Relaxed point defects in BaSnO3 (R-3)

Each is one defect in a periodic cell, named by the atoms that it adds and removes. Nearby atoms may have rearranged, and its site needn't be the most stable one. Unless it was free, the lattice is the bulk crystal's, which may come from another functional.

One Sn vacancy (Ba14O42Sn13, net moment 2 μB), relaxed in r2SCAN:
69
Lattice="2.8449 8.2125 -5.7691 -5.6898 6.57 5.7691 8.5347 1.6425 5.7691" pbc="T T T"
Ba 3.009 8.23 -3.377
O 5.24 8.038 -1.351
O 1.472 2.944 -1.266
O 1.465 6.944 -1.209
O 1.529 8.264 -1.148
O 7.922 9.69 -1.014
O -0.87 11.761 -0.917
Sn 6.08 6.454 -0.228
Sn -0.091 3.196 0.139
Sn -0.357 6.417 0.233
Sn 2.894 11.9 0.159
Sn 0.054 13.306 0.229
Sn 8.771 8.195 0.269
O 4.34 7.047 0.625
Ba 5.296 9.545 0.849
O 3.764 3.346 0.88
O 2.862 10.137 0.997
O 6.276 4.868 1.115
O 6.854 11.78 1.15
O 1.184 1.948 1.161
O -2.081 6.766 1.331
O 7.058 7.635 1.313
O -2.266 9.854 1.307
O 9.163 9.904 1.303
O 4.178 12.998 1.275
O 0.328 4.795 1.362
O -1.561 12.789 1.369
O 0.783 7.46 1.479
O 1.387 12.416 1.505
Ba 2.698 5.694 1.86
Ba 0.329 9.911 1.881
Ba 8.478 5.186 2.305
Ba 2.745 14.634 2.528
Ba 3.176 2.29 3.159
Ba 7.917 11.193 3.434
Ba 5.634 6.81 3.58
Ba 3.109 11.152 3.598
Ba -2.574 11.316 3.594
Ba -0.117 6.779 3.774
O -0.168 11.467 4.347
O -1.324 8.861 4.387
O 1.498 9.274 4.401
O 4.539 4.508 4.511
O 2.412 6.471 4.462
O 4.382 8.793 4.496
O 7.374 3.59 4.597
O -3.369 6.528 4.6
O 5.358 11.544 4.647
O -1.176 4.607 4.662
O 7.83 6.469 4.737
O 1.731 3.536 4.774
O 7.151 9.279 4.752
O 2.273 13.258 4.804
O 4.769 14.607 4.786
Sn 2.747 8.197 5.627
Sn -2.924 8.34 5.575
Sn 5.706 3.21 5.717
Sn -0.034 9.868 5.73
Sn 2.972 4.978 5.806
Sn 5.855 13.175 5.828
Sn 5.542 9.88 5.946
O 3.544 6.697 6.839
O 0.979 8.373 6.805
O 3.682 9.676 6.838
O -2.186 6.914 6.882
O 6.784 4.392 7.036
O 4.319 13.584 7.192
Ba 5.725 6.302 8.219
Ba 2.908 8.323 9.169
